Relaxed crystal structures

W4SiTe8 (F-43m), relaxed in r2SCAN+rVV10:
{"group": "F-43m", "cell": {"a": 10.857}, "sites": [["Si", "4a", 0, 0, 0], ["W", "16e", 0.4034, 0.4034, 0.4034], ["Te", "16e", 0.6389, 0.6389, 0.6389], ["Te", "16e", 0.1379, 0.1379, 0.1379]]}

WTeI (F-43m), relaxed in r2SCAN+rVV10:
{"group": "F-43m", "cell": {"a": 10.901}, "sites": [["W", "16e", 0.4056, 0.4056, 0.4056], ["Te", "16e", 0.6393, 0.6393, 0.6393], ["I", "16e", 0.1306, 0.1306, 0.1306]]}

WTe (P63/m), relaxed in r2SCAN+rVV10:
{"group": "P6_3/m", "cell": {"a": 9.144, "c": 4.52}, "sites": [["W", "6h", 0.1353, 0.1891, 0.25], ["Te", "6h", 0.4025, 0.1153, 0.25]]}

WTeSe (P63mc), relaxed in r2SCAN+rVV10:
{"group": "P6_3mc", "cell": {"a": 3.416, "c": 13.644}, "sites": [["W", "2b", "1/3", "2/3", 0.25], ["Se", "2b", "1/3", "2/3", 0.632], ["Te", "2b", "1/3", "2/3", 0.8864]]}

BaW6Te6 (P-6), relaxed in r2SCAN+rVV10:
{"group": "P-6", "cell": {"a": 9.524, "c": 4.555}, "sites": [["Ba", "1f", "2/3", "1/3", 0.5], ["W", "3j", 0.1437, 0.1739, 0], ["W", "3k", 0.8584, 0.8262, 0.5], ["Te", "3j", 0.3741, 0.0614, 0], ["Te", "3k", 0.6229, 0.9277, 0.5]]}

WTe2 (P63/mmc), relaxed in r2SCAN+rVV10:
{"group": "P6_3/mmc", "cell": {"a": 3.543, "c": 14.601}, "sites": [["W", "2b", 0, 0, 0.25], ["Te", "4f", "1/3", "2/3", 0.1269]]}

W3MoTe8 (P63/mmc), relaxed in r2SCAN+rVV10:
{"group": "P6_3/mmc", "cell": {"a": 7.081, "c": 14.202}, "sites": [["Mo", "2d", "1/3", "2/3", 0.75], ["W", "6h", 0.1661, 0.3322, 0.25], ["Te", "12k", 0.1668, 0.3336, 0.6233], ["Te", "4f", "1/3", "2/3", 0.1238]]}

WTeSe (P-3m1), relaxed in r2SCAN+rVV10:
{"group": "P-3m1", "cell": {"a": 3.416, "c": 13.702}, "sites": [["W", "2d", "1/3", "2/3", 0.2346], ["Se", "2d", "1/3", "2/3", 0.8831], ["Te", "2d", "1/3", "2/3", 0.6298]]}

ThW6Te8 (R-3), relaxed in r2SCAN+rVV10:
{"group": "R-3", "cell": {"a": 10.098, "c": 12.688}, "sites": [["Th", "3a", 0, 0, 0], ["W", "18f", 0.0117, 0.159, 0.4129], ["Te", "18f", 0.3413, 0.3057, 0.4142], ["Te", "6c", 0, 0, 0.2371]]}

RuW2Te4 (P-1), relaxed in r2SCAN+rVV10:
{"group": "P-1", "cell": {"a": 7.036, "b": 7.03, "c": 7.196, "alpha": 94.77, "beta": 92.9, "gamma": 94.57}, "sites": [["Ru", "2i", 0.4084, 0.5477, 0.2429], ["W", "2i", 0.2478, 0.4165, 0.5485], ["W", "2i", 0.5377, 0.2458, 0.4116], ["Te", "2i", 0.7176, 0.3782, 0.1112], ["Te", "2i", 0.1238, 0.7364, 0.3787], ["Te", "2i", 0.3734, 0.1225, 0.7335], ["Te", "2i", 0.2002, 0.2112, 0.2073]]}
